Crystal record: BaSr2Sc4O9 (R-3m)

BaSr2Sc4O9 was derived from Ba3Sc4O9 (R-3m; itself a constructed crystal) by replacing 66.7% of the Ba by Sr in an ordered pattern.

How was it computed?
Structure relaxed by HSE06 in our DFT code. Relaxed separately: r2SCAN (our DFT code) and the machine-learned potential SevenNet-0.

Computing times, on virtual CPUs of a shared AMD EPYC server
Method | k-points | One run
HSE06 (our DFT code) | 5×5×5 | 48 s on 4 CPUs
r2SCAN (our DFT code) | 5×5×5 | 61 s on 1 CPU
TM (VASP) | 5×5×5 | not given
SevenNet-0 | n/a | under 1 s on 1 CPU
One run is the wall time to compute the 16-atom cell from scratch, at fixed geometry with those k-points, plus any analysis of its bands, orbitals and charges, which differs between methods.

A machine-learned potential finds that this structure, once disturbed, distorts and gains at least 27 meV per atom.

Where are the atoms?
The crystal is trigonal (R-3m). Its primitive cell in POSCAR format:
BaSr2Sc4O9
1.0
2.8581 4.9504 0
-2.8581 4.9504 0
0 -3.3003 7.9059
O Sc Ba Sr
9 4 1 2
Direct
0.5 0.5 0
0 0.5 0
0.5 0 0
0.9383 0.4532 0.3297
0.0617 0.5468 0.6703
0.9383 0.9383 0.3297
0.0617 0.0617 0.6703
0.4532 0.9383 0.3297
0.5468 0.0617 0.6703
0.1576 0.1576 0.4729
0.8424 0.8424 0.5271
0.281 0.281 0.8431
0.719 0.719 0.1569
0 0 0
0.4143 0.4143 0.2428
0.5857 0.5857 0.7572

What does the calculation predict?
Property | HSE06 | r2SCAN | SevenNet-0
Band gap (eV) | 4.19 | 3.27 | n/a
Formation energy (eV/atom) | −3.364 | −3.526 | −3.277
Volume per atom (Å³) | 13.98 | 14.03 | 14.42
Bulk modulus (GPa) | n/a | n/a | 119
Harmonic-mean electron mass (m_e) | n/a | 0.705 | n/a

In HSE06 the gap is indirect.

What is known of its stability?
At 0 K, HSE06 finds it unstable, with imaginary vibration at the zone centre (down to 184i cm⁻¹).